Relaxed structures: Im-3m Na(110) on Fm-3m Pd(111)

8 cells of Na(110) on 15 of Pd(111), with [1-11] along [2-31]; the film is strained by +0.9% and −1.2% in the plane and +0.2% along its normal. The learned potential PET-MAD placed the film on the substrate, for up to three pairs of terminations. DFT then relaxed up to 6 Å on each side of the interface, with the rest of the substrate held and the rest of the film rigid, and the same atoms of each slab alone.

The interface (Na32Pd90), relaxed in r2SCAN+rVV10:
122
Lattice="-1.3779 7.1597 0 -13.7788 0 0 0 0 35.84" pbc="T T F"
Pd -12.398 0.795 6.613
Pd -9.642 0.795 6.613
Pd -6.887 0.795 6.613
Pd -4.131 0.795 6.613
Pd -1.375 0.795 6.613
Pd -13.776 3.182 6.613
Pd -11.02 3.182 6.613
Pd -8.265 3.182 6.613
Pd -5.509 3.182 6.613
Pd -2.753 3.182 6.613
Pd -12.398 5.568 6.613
Pd -9.642 5.568 6.613
Pd -6.887 5.568 6.613
Pd -4.131 5.568 6.613
Pd -1.375 5.568 6.613
Pd -13.778 1.588 8.868
Pd -11.022 1.588 8.868
Pd -8.266 1.588 8.868
Pd -5.511 1.588 8.868
Pd -2.755 1.588 8.868
Pd -12.4 3.975 8.868
Pd -9.644 3.975 8.868
Pd -6.888 3.975 8.868
Pd -4.133 3.975 8.868
Pd -1.377 3.975 8.868
Pd -13.778 6.361 8.868
Pd -11.022 6.361 8.868
Pd -8.266 6.361 8.868
Pd -5.511 6.361 8.868
Pd -2.755 6.361 8.868
Pd -11.023 0 11.096
Pd -8.267 0 11.096
Pd -5.512 0 11.096
Pd -2.756 0 11.096
Pd 0 0 11.096
Pd -12.401 2.387 11.096
Pd -9.645 2.387 11.096
Pd -6.889 2.387 11.096
Pd -4.134 2.387 11.096
Pd -1.378 2.387 11.096
Pd -13.779 4.773 11.096
Pd -11.023 4.773 11.096
Pd -8.267 4.773 11.096
Pd -5.512 4.773 11.096
Pd -2.756 4.773 11.096
Pd -12.383 0.801 13.326
Pd -9.629 0.798 13.324
Pd -6.874 0.804 13.319
Pd -4.124 0.8 13.325
Pd -1.363 0.798 13.325
Pd -13.766 3.184 13.314
Pd -11.005 3.187 13.325
Pd -8.256 3.191 13.329
Pd -5.498 3.186 13.325
Pd -2.741 3.186 13.319
Pd -12.388 5.578 13.323
Pd -9.635 5.57 13.325
Pd -6.872 5.572 13.319
Pd -4.117 5.576 13.324
Pd -1.363 5.576 13.328
Pd -8.266 1.623 15.55
Pd -2.754 1.615 15.549
Pd -12.396 4.015 15.53
Pd -1.383 3.988 15.55
Pd -8.25 6.381 15.535
Pd -13.773 1.604 15.555
Pd -11.004 1.603 15.564
Pd -5.516 1.622 15.575
Pd -9.652 4.003 15.589
Pd -6.884 4.002 15.561
Pd -4.121 4.001 15.551
Pd -13.774 6.402 15.572
Pd -11.033 6.383 15.57
Pd -5.514 6.383 15.558
Pd -2.746 6.393 15.574
Pd -8.232 0.024 17.729
Pd -12.375 2.475 17.73
Pd -5.515 0.068 17.838
Pd -2.794 0.063 17.785
Pd -4.101 2.445 17.822
Pd -1.343 2.392 17.822
Pd -6.931 2.455 17.831
Pd -13.809 4.802 17.753
Pd -8.242 4.838 17.824
Pd -5.475 4.792 17.802
Pd -2.752 4.84 17.831
Pd -13.746 0.044 17.877
Pd -11.017 0.057 17.912
Pd -9.649 2.415 17.854
Pd -11.039 4.843 17.87
Na -8.955 0.593 20.225
Na -12.567 1.569 20.23
Na -5.59 1.996 20.202
Na -2.39 3.321 20.205
Na -9.572 4.021 20.202
Na -12.971 5.364 20.235
Na -6.497 5.645 20.203
Na -3.036 6.772 20.206
Na -3.68 0.954 23.27
Na -0.576 2.734 23.333
Na -7.56 2.903 23.277
Na -4.401 4.537 23.259
Na -1.267 6.297 23.334
Na -8.251 6.496 23.297
Na -10.637 1.042 23.375
Na -11.297 4.618 23.377
Na -8.708 0.131 26.262
Na -1.819 0.131 26.262
Na -12.498 1.921 26.262
Na -5.608 1.921 26.262
Na -9.397 3.711 26.262
Na -2.508 3.711 26.262
Na -13.187 5.501 26.262
Na -6.297 5.501 26.262
Na -10.603 1.03 29.224
Na -3.713 1.03 29.224
Na -7.503 2.82 29.224
Na -0.613 2.82 29.224
Na -11.292 4.61 29.224
Na -4.402 4.61 29.224
Na -8.192 6.4 29.224
Na -1.302 6.4 29.224

The strained slab of Im-3m Na(110) alone (Na32), relaxed in r2SCAN+rVV10:
32
Lattice="-1.3779 7.1597 0 -13.7788 0 0 0 0 22.4" pbc="T T F"
Na -1.836 0.131 6.802
Na -8.702 0.152 6.845
Na -12.509 1.924 6.789
Na -5.597 1.941 6.828
Na -9.431 3.736 6.832
Na -2.498 3.738 6.799
Na -13.171 5.517 6.777
Na -6.286 5.519 6.805
Na -10.627 1.041 9.703
Na -3.723 1.037 9.691
Na -7.506 2.834 9.703
Na -0.615 2.785 9.679
Na -11.3 4.627 9.712
Na -4.397 4.614 9.682
Na -8.179 6.398 9.711
Na -1.289 6.371 9.69
Na -8.708 0.14 12.706
Na -1.819 0.14 12.706
Na -12.497 1.93 12.706
Na -5.608 1.93 12.706
Na -9.397 3.72 12.706
Na -2.508 3.72 12.706
Na -13.186 5.51 12.706
Na -6.297 5.51 12.706
Na -10.603 1.039 15.667
Na -3.713 1.039 15.667
Na -7.502 2.829 15.667
Na -0.613 2.829 15.667
Na -11.292 4.619 15.667
Na -4.402 4.619 15.667
Na -8.191 6.409 15.667
Na -1.302 6.409 15.667
